Relaxed surfaces of Li2BPd2 (P4/mbm)

Miller indices refer to the conventional cell with roughly a = 5.6 Å, c = 4.3 Å. A slab's termination, or an adsorbate's site, needn't be the most stable one. Unless it was free, the lattice is the bulk crystal's, which may come from another functional.

A (001) slab (6 B, 12 Li and 12 Pd atoms), relaxed in r2SCAN with the first 14 atoms held:
30
Lattice="5.5754 0 0 0 5.5754 0 0 0 27.2482" pbc="T T F"
Li 1.865 0.923 11.463
Li 4.652 1.865 11.463
Li 0.923 3.711 11.463
Li 3.711 4.652 11.463
B 0 0 13.624
Pd 3.719 0.931 13.624
Pd 0.931 1.856 13.624
B 2.788 2.788 13.624
Pd 4.644 3.719 13.624
Pd 1.856 4.644 13.624
Li 1.865 0.923 15.785
Li 4.652 1.865 15.785
Li 0.923 3.711 15.785
Li 3.711 4.652 15.785
Li 5.156 1.994 7.379
Li 3.207 4.782 7.379
B 5.539 0.121 9.333
Pd 3.699 1.033 9.269
B 2.825 2.909 9.333
Pd 4.664 3.82 9.269
Pd 0.994 1.934 9.368
Pd 1.794 4.722 9.368
Pd 3.781 0.854 17.88
B 2.751 2.667 17.915
Pd 4.582 3.641 17.88
B 0.037 5.455 17.915
Pd 0.911 1.755 17.98
Pd 1.876 4.543 17.98
Li 2.368 0.794 19.869
Li 0.419 3.581 19.869

A (211) slab (20 B, 40 Li and 40 Pd atoms), relaxed in r2SCAN with the first 30 atoms held:
100
Lattice="8.9921 0 0 -2.7579 13.8377 0 0 0 25.0793" pbc="T T F"
Pd 3.691 3.291 10.741
Li 8.197 3.286 10.737
Pd 2.312 10.21 10.741
Li 6.818 10.205 10.737
B 6.574 0.868 11.46
B 5.195 7.787 11.46
Pd -0.913 5.365 12.179
Li 3.572 5.37 12.182
Pd -2.292 12.284 12.179
Li 2.193 12.288 12.182
Li 0.35 1.268 12.547
Pd 4.846 1.274 12.537
B 3.117 2.426 12.54
Pd 1.389 3.577 12.542
Li 5.885 3.584 12.532
Li -1.029 8.187 12.547
Pd 3.467 8.193 12.537
B 1.738 9.345 12.54
Pd 0.01 10.496 12.542
Li 4.506 10.503 12.532
Li 1.283 6.401 12.897
Pd 5.769 6.406 12.9
Li -0.096 13.32 12.897
Pd 4.39 13.325 12.9
B -0.34 3.983 13.62
B -1.719 10.902 13.62
Pd 2.544 1.561 14.339
Li 7.029 1.566 14.342
Pd 1.165 8.48 14.339
Li 5.65 8.485 14.342
B 1.211 1.811 7.63
Li 1.29 4.173 7.665
Li 0.103 10.761 7.827
Li 3.708 2.115 7.868
Li 2.593 8.921 8.042
Pd 1.371 13.005 8.015
Li 6.541 0.236 8.122
Pd 2.798 6.175 8.067
Li 6.344 12.171 8.113
Li 5.256 7.172 8.157
B 6.662 3.177 8.29
Pd 4.993 4.32 8.345
Pd 3.627 11.224 8.312
Pd 8.43 2.172 8.406
Li 7.66 5.269 8.371
Pd 7.062 9.147 8.393
B 5.332 10.077 8.386
Pd 1.76 0.243 8.646
Pd 0.328 7.217 8.689
B 3.196 4.773 9.384
B 1.862 11.69 9.374
Pd 6.013 2.198 9.967
Pd 4.593 9.112 10.007
Li 1.538 2.258 10.096
Li 4.006 0.449 10.207
Li 0.149 9.116 10.195
Li 2.536 7.367 10.275
Pd -0.002 11.944 10.342
Pd 8.324 0.455 10.388
Pd 1.36 5.032 10.353
B -0.247 6.319 10.395
Pd 6.967 7.406 10.396
Li 4.389 12.097 10.417
B -1.685 13.152 10.388
Li 5.664 5.268 10.451
Li -0.809 6.503 14.629
Pd 6.88 4.365 14.684
B 5.102 5.451 14.684
Pd 3.495 6.739 14.726
Pd 5.524 11.316 14.692
B 3.782 12.456 14.691
Li -2.292 13.511 14.662
Pd 2.099 13.664 14.737
Li 2.32 4.404 14.804
Li 4.706 2.655 14.885
Li 0.85 11.321 14.873
Li 3.317 9.513 14.983
Pd 0.262 2.659 15.073
Pd -1.158 9.573 15.113
B 2.993 0.08 15.705
B 1.659 6.997 15.695
Pd 4.528 4.554 16.391
Pd 3.096 11.528 16.433
B 8.516 1.694 16.693
Pd 6.786 2.623 16.686
Li 6.188 6.501 16.708
Pd -0.138 7.451 16.735
Pd 5.417 9.598 16.673
Pd 1.228 0.547 16.767
B 7.185 8.594 16.789
Li -0.401 4.599 16.922
Li 2.262 2.849 17.038
Pd 2.057 5.596 17.012
Li -1.686 11.535 16.957
Li 4.746 13.438 16.966
Pd 0.726 12.603 17.065
Li 1.148 9.656 17.212
Li 4.752 1.009 17.253
Li 3.565 7.597 17.415
B 3.644 9.96 17.449

A (201) slab (10 B, 20 Li and 20 Pd atoms), relaxed in r2SCAN with the first 18 atoms held:
50
Lattice="5.5754 0 0 0 10.2874 0 0 0 25.2166" pbc="T T F"
Li 1.865 1.111 10.661
Li 0.923 6.255 10.661
Pd 0.931 3.434 11.048
Pd 1.856 8.577 11.048
Pd 3.719 2.932 11.826
Pd 4.644 8.076 11.826
Li 3.711 0.111 12.213
Li 4.652 5.255 12.213
B 0 2.428 12.608
B 2.788 7.571 12.608
Li 1.865 4.744 13.004
Li 0.923 9.888 13.004
Pd 1.856 1.923 13.391
Pd 0.931 7.066 13.391
Pd 4.644 1.421 14.168
Pd 3.719 6.565 14.168
Li 3.711 3.744 14.555
Li 4.652 8.887 14.555
Li 3.905 4.323 6.851
Li 4.458 9.466 6.851
Pd 4.291 1.624 7.863
Pd 4.073 6.768 7.863
B 2.78 0.46 8.222
Li 1.529 2.555 8.217
B 0.008 5.604 8.222
Li 1.258 7.699 8.217
Pd 1.911 5.066 8.697
Pd 0.877 10.21 8.697
Pd 4.637 4.159 9.315
Pd 3.726 9.302 9.315
Li 4.873 1.432 10.179
Li 3.49 6.576 10.179
B 2.798 3.966 10.262
B 5.565 9.11 10.262
B 2.777 0.889 14.955
Li 0.702 3.423 15.038
B 0.011 6.033 14.955
Li 2.086 8.566 15.038
Pd 0.939 0.696 15.901
Pd 1.849 5.84 15.901
Pd 4.699 4.933 16.519
Pd 3.665 10.077 16.519
Li 4.046 2.3 16.999
B 2.796 4.395 16.994
Li 4.317 7.444 16.999
B 5.568 9.539 16.994
Pd 1.285 3.231 17.353
Pd 1.503 8.375 17.353
Li 1.67 0.532 18.365
Li 1.118 5.676 18.365

A (211) slab (10 B, 20 Li and 20 Pd atoms), relaxed in r2SCAN with the first 18 atoms held:
50
Lattice="7.0549 0 0 1.7576 8.8186 0 0 0 24.3602" pbc="T T F"
B 7.488 3.092 10.741
Li 2.487 1.028 11.463
Pd 3.372 5.446 11.46
B 5.285 0.006 11.821
Pd 6.752 1.476 11.818
Li 4.69 2.947 11.813
Li 7.637 5.884 11.828
Pd 5.576 7.355 11.823
Pd 1.9 3.385 12.181
Li 2.786 7.803 12.178
B 4.839 5.739 12.9
Li 6.893 3.675 13.623
Pd 7.779 8.093 13.62
Pd 1.169 1.183 13.983
B 2.636 2.653 13.98
Pd 4.103 4.123 13.978
Li 2.042 5.593 13.973
Li 4.989 8.531 13.988
Li 5.379 7.554 7.149
Pd 1.583 0.384 7.314
Li 5.904 0.828 7.296
Li 1.072 2.99 7.499
Li 3.439 5.143 7.48
Pd 3.807 2.237 7.613
B 5.274 3.684 7.661
Pd 6.529 5.193 7.665
Pd 1.791 7.039 7.984
B 2.969 0.604 8.681
Pd 6.06 2.776 9.297
Li 0.341 0.44 9.534
Li 6.973 7.225 9.504
Pd 4.149 7.626 9.629
Li 3.06 3.14 9.718
Pd 1.16 4.756 9.678
B 2.599 6.267 9.659
Li 5.346 5.182 9.89
Pd 4.54 0.746 10.027
Li 5.499 1.604 14.311
Pd 6.269 6.046 14.378
B 2.26 8.292 14.985
Pd 3.419 1.812 15.718
Pd 5.749 3.709 15.967
B 7.165 5.177 16.01
Pd 1.512 6.639 16.04
Li 4.26 5.971 16.139
Pd 3.718 8.476 16.28
Li 2.123 3.955 16.395
Li 6.651 8.354 16.455
Li 0.345 1.562 16.682
B 5.07 2.026 16.736

A (311) slab (14 B, 28 Li and 28 Pd atoms), relaxed in r2SCAN with the first 26 atoms held:
70
Lattice="7.0549 0 0 -0.8911 11.6671 0 0 0 25.178" pbc="T T F"
Pd -0.303 6.114 10.682
Pd 1.9 8.056 10.686
B 5.285 4.67 10.956
B 4.839 10.503 10.956
Pd 1.615 1.283 11.227
Pd 3.818 3.225 11.231
Li 5.88 1.781 11.508
Li 1.028 3.732 11.497
Li -0.162 8.608 12.048
Li 2.042 10.559 12.038
Pd 4.103 9.115 12.314
Pd -0.748 11.057 12.318
B 3.082 1.837 12.589
B 2.636 7.671 12.589
Pd 6.021 4.284 12.86
Pd 1.169 6.226 12.864
Li 3.231 4.782 13.14
Li 5.434 6.733 13.13
Li 0.284 1.893 13.67
Li 4.245 11.609 13.681
Pd 2.346 0.449 13.947
Pd 4.549 2.391 13.951
B 0.433 4.838 14.222
B -0.012 10.671 14.222
Pd 3.372 7.285 14.492
Pd 5.576 9.227 14.496
Li 3.962 2.952 6.886
Li 1.839 0.359 7.411
Pd 4.75 0.358 7.586
Pd -0.025 2.072 7.567
Li 5.441 9.802 7.719
B 2.635 10.495 7.808
Li 2.93 7.195 7.917
Pd 1.162 9.1 8.031
B 2.867 4.737 8.102
Pd 6.068 7.168 8.063
Li 0.362 4.849 8.217
Pd 2.362 3.09 9.045
Pd 4.563 5.129 9.023
Li 5.389 2.783 9.17
B 0.814 1.768 9.346
B 0.378 7.626 9.365
Pd 6.438 0.268 9.622
Pd 3.419 9.918 9.58
Li 3.65 0.766 9.792
Li 0.412 10.352 9.929
Li 4.732 7.695 10.171
Li 2.471 5.628 10.393
Li 2.802 9.713 14.785
Li 0.54 7.646 15.007
Li 4.861 4.989 15.249
Li 2.514 2.908 15.386
Pd 6.781 3.405 15.556
Pd 1.853 5.423 15.598
B 5.349 1.906 15.832
B 4.895 7.716 15.813
Li 0.775 0.891 16.008
Pd 3.801 0.584 16.133
Pd 0.71 10.212 16.155
Li 4.911 10.492 16.961
Pd 4.11 6.242 17.147
Pd 6.259 8.173 17.115
B 2.406 10.604 17.076
Li 2.342 8.146 17.261
B 2.638 4.846 17.37
Li -0.169 5.539 17.459
Pd 6.189 1.602 17.611
Pd 1.413 3.316 17.592
Li 4.325 3.315 17.767
Li 2.201 0.722 18.292

A (221) slab (12 B, 24 Li and 24 Pd atoms), relaxed in r2SCAN with the first 22 atoms held:
60
Lattice="7.8849 0 0 3.9424 9.502 0 0 0 25.0412" pbc="T T F"
Li 3.277 5.413 10.727
Li 8.551 5.413 10.727
Pd 1.971 2.9 11.029
Li 1.971 0.385 11.333
B 3.942 2.628 11.624
B 7.885 2.628 11.624
Pd 4.597 7.379 11.624
Pd 7.231 7.379 11.624
Li 5.914 4.871 11.915
Pd 5.914 2.357 12.219
Li 8.551 9.346 12.521
Li 11.162 9.346 12.521
Pd 9.856 6.833 12.822
Li 1.971 4.318 13.126
Pd 3.288 1.81 13.417
Pd 8.539 1.81 13.417
B 3.942 6.561 13.417
B 7.885 6.561 13.417
Li 5.914 8.804 13.708
Pd 5.914 6.29 14.013
Li 4.608 3.777 14.314
Li 7.219 3.777 14.314
Li 5.68 2.122 7.484
Pd 5.981 4.623 7.702
Li 3.586 6.628 7.758
Li 8.123 6.644 7.795
B 7.989 4.361 8.141
B 3.971 4.379 8.159
Pd 8.578 9.125 8.194
Pd 11.242 9.148 8.177
Li 0.81 1.768 8.297
Pd 2.036 4.158 8.716
Li 3.308 1.437 9.186
Pd 5.939 8.548 9.239
Li 5.857 6.106 9.575
Pd 7.294 3.407 9.817
B 3.959 8.249 9.834
Pd 4.627 3.439 9.85
B 7.905 8.273 9.859
Li 6.144 0.963 10.021
Pd 9.873 7.83 10.393
Pd 5.897 1.359 14.648
Li 9.625 8.227 15.02
B 3.926 0.941 15.207
B 7.865 0.916 15.182
Pd 3.257 5.751 15.191
Pd 8.476 5.782 15.224
Li 2.027 3.084 15.466
Pd 1.946 0.641 15.802
Li 4.576 7.753 15.855
Pd 5.849 5.032 16.325
Li 7.075 7.422 16.744
Pd 7.192 0.065 16.847
Pd 4.528 0.041 16.864
B 3.913 4.81 16.882
B 7.78 4.829 16.9
Li 7.647 2.546 17.247
Li 4.299 2.562 17.283
Pd 1.904 4.567 17.339
Li 10.09 7.067 17.557

A (111) slab (16 B, 32 Li and 32 Pd atoms), relaxed in r2SCAN with the first 32 atoms held:
80
Lattice="7.0549 0 0 1.7576 13.0776 0 0 0 25.9316" pbc="T T F"
Pd 1.169 6.343 11.026
Pd 5.576 12.882 11.026
Li 1.028 0.11 11.509
B 5.285 1.193 11.509
Li 2.487 2.275 11.509
B 7.488 4.462 11.509
Li 5.434 6.649 11.509
B 2.636 7.731 11.509
Li 6.893 8.814 11.509
B 4.839 11.001 11.509
Pd 6.752 2.581 11.993
Pd 4.103 9.12 11.993
Li 4.69 3.97 12.474
Li 2.042 10.509 12.474
Pd 1.9 4.262 12.966
Pd 3.372 6.447 12.966
Pd 6.307 10.801 12.966
Pd 7.779 12.986 12.966
Li 3.231 0.2 13.458
Li 7.637 6.738 13.458
Pd 1.169 1.589 13.939
Pd 5.576 8.128 13.939
Li 5.434 1.895 14.422
B 2.636 2.977 14.422
Li 6.893 4.06 14.422
B 4.839 6.247 14.422
Li 2.786 8.434 14.422
B 7.043 9.516 14.422
Li 4.245 10.599 14.422
B 2.191 12.786 14.422
Pd 4.103 4.366 14.906
Pd 8.51 10.905 14.906
Li 3.605 11.764 7.13
Pd 7.111 0.611 7.332
Pd 1.619 2.842 7.302
Li 5.757 3.297 7.473
Li 2.155 7.079 7.994
Pd 8.2 10.982 8.245
Pd 3.708 4.642 8.283
Li 4.865 0.286 8.448
B 7.444 9.12 8.637
B 2.976 2.691 8.699
Li 1.091 4.71 8.837
B 5.12 6.028 8.778
B 2.388 12.594 8.861
Pd 2.306 0.759 9.13
Pd 6.657 7.332 9.154
Li 5.738 10.598 9.194
Li 4.263 8.245 9.417
Li 7.179 2.092 9.468
Pd 4.541 2.444 10.033
Pd 1.89 8.954 10.018
Pd 3.385 11.186 10.044
Pd 5.985 4.663 10.068
Li 3.282 5.133 10.581
Li 7.769 11.723 10.563
Li 1.91 5.525 15.368
Li 6.397 12.115 15.351
Pd 3.38 1.726 15.898
Pd 6.294 6.062 15.888
Pd 7.789 8.294 15.914
Pd 3.694 12.585 15.863
Li 0.743 2.078 16.464
Li 5.416 9.003 16.515
Li 3.941 6.65 16.738
Pd 5.615 3.411 16.802
Pd 3.022 9.916 16.778
B 7.291 4.654 17.07
Li 8.588 12.538 17.094
B 4.945 1.479 17.233
B 4.559 11.22 17.153
B 2.235 8.128 17.295
Li 3.056 3.884 17.484
Pd 5.971 12.605 17.648
Pd 1.479 6.265 17.687
Li 7.524 10.169 17.938
Li 2.164 0.873 18.459
Pd 6.303 1.328 18.63
Pd 0.811 3.56 18.6
Li 6.074 5.484 18.801

A (210) slab (20 B, 40 Li and 40 Pd atoms), relaxed in r2SCAN with the first 34 atoms held:
100
Lattice="8.6455 0 0 0 12.4671 0 0 0 26.7636" pbc="T T F"
Pd 2.161 1.25 11.305
Pd 6.484 1.25 11.305
Li 0 2.502 11.722
Li 4.323 2.502 11.722
Li 0 7.893 12.143
Li 4.323 7.893 12.143
B 2.161 9.974 12.135
B 6.484 9.974 12.135
Li 0 12.054 12.127
Li 4.323 12.054 12.127
Li 0 4.979 12.548
Li 4.323 4.979 12.548
Pd 2.161 6.231 12.965
Pd 6.484 6.231 12.965
B 2.161 1.247 13.382
B 6.484 1.247 13.382
Pd 2.161 3.324 13.385
Pd 6.484 3.324 13.385
Pd 2.161 11.637 13.379
Pd 6.484 11.637 13.379
Pd 2.161 8.73 13.798
Pd 6.484 8.73 13.798
Li 0 9.982 14.216
Li 4.323 9.982 14.216
Li 0 2.906 14.637
Li 4.323 2.906 14.637
B 2.161 4.987 14.629
B 6.484 4.987 14.629
Li 0 7.067 14.62
Li 4.323 7.067 14.62
Li 0 12.459 15.041
Li 4.323 12.459 15.041
Pd 2.161 1.244 15.459
Pd 6.484 1.244 15.459
Li 4.356 2.192 7.324
Li 8.612 2.192 7.324
Li 4.369 11.023 7.263
Li 8.6 11.023 7.263
B 6.484 7.587 7.38
Pd 2.161 3.637 8.084
Pd 6.484 3.679 8.093
Li 0.066 7.573 8.106
Li 4.256 7.573 8.106
Pd 2.161 0.762 8.368
Pd 6.484 0.784 8.391
Pd 2.161 9.232 8.433
Pd 6.484 9.214 8.432
B 2.161 11.202 8.445
B 6.484 11.233 8.413
Pd 6.484 6.266 8.825
Pd 2.161 6.288 8.919
Li 0.006 4.699 9.333
Li 4.316 4.699 9.333
Li 4.328 0.411 9.593
Li 8.64 0.411 9.593
B 2.161 2.464 9.63
B 6.484 2.484 9.624
Li 0.012 9.779 9.969
Li 4.31 9.779 9.969
Pd 2.161 11.23 10.495
Pd 6.484 11.21 10.485
Pd 2.161 4.143 10.908
Pd 6.484 4.155 10.9
B 2.161 6.208 10.888
B 6.484 6.224 10.891
Pd 2.161 8.31 10.887
Pd 6.484 8.307 10.916
Pd 2.161 6.653 15.848
Pd 6.484 6.651 15.876
B 2.161 8.736 15.873
B 6.484 8.752 15.876
Pd 2.161 10.805 15.863
Pd 6.484 10.818 15.855
Pd 6.484 3.73 16.268
Pd 2.161 3.75 16.279
Li 4.335 5.181 16.795
Li 8.633 5.181 16.795
B 2.161 0.01 17.139
B 6.484 0.03 17.133
Li 0.005 2.082 17.17
Li 4.318 2.082 17.17
Li 4.329 10.261 17.431
Li 8.639 10.261 17.431
Pd 6.484 8.672 17.844
Pd 2.161 8.695 17.939
B 6.484 3.759 18.318
Pd 2.161 5.746 18.332
Pd 6.484 5.729 18.33
Pd 2.161 1.709 18.373
Pd 6.484 1.731 18.395
B 2.161 3.728 18.35
Li 4.389 7.387 18.658
Li 8.579 7.387 18.658
Pd 2.161 11.281 18.67
Pd 6.484 11.324 18.679
Li 0.034 0.302 19.439
Li 4.289 0.302 19.439
B 2.161 7.373 19.384
Li 0.046 3.938 19.501
Li 4.277 3.938 19.501

A (320) slab (14 B, 28 Li and 28 Pd atoms), relaxed in r2SCAN with the first 30 atoms held:
70
Lattice="4.3227 0 0 0 20.1025 0 0 0 25.8879" pbc="T T F"
Pd 2.161 2.065 10.757
Li 0 8.761 10.765
Li 0 3.359 11.016
Pd 2.161 16.752 11.017
B 2.161 14.69 11.272
Li 0 5.919 11.528
Pd 2.161 12.629 11.527
Li 0 0.517 11.779
Pd 2.161 7.213 11.787
B 2.161 18.556 12.045
Pd 2.161 9.796 12.304
Li 0 16.493 12.312
Pd 2.161 4.381 12.564
Li 0 11.091 12.562
B 2.161 2.32 12.819
Pd 2.161 0.258 13.073
Li 0 13.651 13.075
Li 0 8.249 13.325
Pd 2.161 14.945 13.333
B 2.161 6.185 13.592
Pd 2.161 17.528 13.85
Li 0 4.122 13.858
Pd 2.161 12.112 14.11
Li 0 18.822 14.109
B 2.161 10.051 14.365
Li 0 1.28 14.621
Pd 2.161 7.99 14.62
Pd 2.161 2.574 14.88
Li 0 15.981 14.872
B 2.161 13.917 15.138
Li 0 19.854 7.269
Li 0 2.919 8.09
Pd 2.161 1.225 8.154
Li 0 10.132 8.219
B 2.161 19.283 8.283
Pd 2.161 17.336 8.469
Li 0 6.594 8.662
Pd 2.161 11.719 8.781
B 2.161 3.117 9.008
Li 0 15.759 9.197
Pd 2.161 14.446 9.309
Pd 2.161 8.918 9.462
B 2.161 6.908 9.744
Li 0 18.364 9.767
Li 0 12.806 9.908
Pd 2.161 4.894 9.967
Pd 2.161 19.593 10.298
B 2.161 10.784 10.478
Pd 2.161 5.161 15.389
Li 0 11.568 15.639
Pd 2.161 19.879 15.638
Li 0 6.709 15.726
B 2.161 17.798 15.924
Pd 2.161 15.724 16.197
Pd 2.161 10.23 16.43
Li 0 3.677 16.503
B 2.161 1.593 16.701
Pd 2.161 12.864 16.797
Pd 2.161 7.428 17.19
Li 0 14.156 17.201
Li 0 19.913 17.295
B 2.161 5.437 17.446
Li 0 9.166 17.444
Li 0 16.943 17.494
Pd 2.161 3.445 17.729
Pd 2.161 18.186 17.859
B 2.161 9.156 18.077
Pd 2.161 0.748 18.453
Li 0 5.997 18.545
Li 0 2.37 19.065

A (100) slab (6 B, 12 Li and 12 Pd atoms), relaxed in r2SCAN with the first 14 atoms held:
30
Lattice="4.3227 0 0 0 5.5754 0 0 0 30.0813" pbc="T T F"
Li 0 0.923 11.782
Pd 2.161 4.644 11.79
Pd 2.161 1.856 12.715
Li 0 3.711 12.724
B 2.161 0 13.647
Li 0 1.865 14.57
Pd 2.161 3.719 14.578
Pd 2.161 0.931 15.503
Li 0 4.652 15.511
B 2.161 2.788 16.435
Li 0 0.923 17.358
Pd 2.161 4.644 17.366
Pd 2.161 1.856 18.291
Li 0 3.711 18.299
Pd 2.161 1.675 7.223
Li 0 4.656 7.157
B 2.161 5.556 8.144
Li 0 1.869 8.68
Pd 2.161 3.71 8.938
Pd 2.161 0.925 9.97
Li 0 4.537 10.002
B 2.161 2.796 10.845
B 2.161 0.009 19.236
Li 0 1.749 20.08
Pd 2.161 3.713 20.111
Pd 2.161 0.923 21.143
Li 0 4.657 21.401
B 2.161 2.768 21.937
Li 0 1.868 22.925
Pd 2.161 4.463 22.858

A (111) slab (8 B, 16 Li and 16 Pd atoms), relaxed in r2SCAN with the first 18 atoms held:
40
Lattice="7.0549 0 0 2.6487 6.5388 0 0 0 25.4504" pbc="T T F"
Li 7.339 0.994 10.536
B 3.082 2.077 10.536
Li 5.88 3.159 10.536
B 7.934 5.346 10.536
Pd 4.549 0.688 11.019
Li 5.136 5.838 11.501
Pd 3.818 3.361 11.993
Pd 2.346 5.546 11.993
Li 8.083 3.07 12.485
Pd 6.021 1.68 12.966
B 0.433 0.292 13.449
Li 3.231 1.375 13.449
B 5.285 3.561 13.449
Li 7.339 5.748 13.449
Pd 4.549 5.442 13.932
Li 2.487 4.053 14.414
Pd 1.169 1.577 14.906
Pd 6.752 3.761 14.906
Pd 4.268 5.253 7.381
Li 3.124 2.777 7.505
Li 8.598 5.122 7.505
B 0.691 0.512 7.857
B 5.586 3.718 7.857
Pd 7.132 2.429 8.198
Li 5.053 1.028 8.491
Pd 2.338 0.817 9.08
Pd 6.487 5.129 9.08
Li 3.621 4.817 9.618
Pd 1.606 3.459 10.051
Li 5.47 1.309 15.515
Pd 5.979 6.406 15.873
B 2.686 1.801 16.324
Li 4.659 3.938 16.28
B 7.529 5.082 16.324
Li 3.196 6.11 16.28
Pd 1.972 3.706 16.781
Li 7.014 2.349 17.539
Pd 4.078 1.997 17.71
Pd 8.233 6.299 17.71
Li 5.673 6.2 18.422
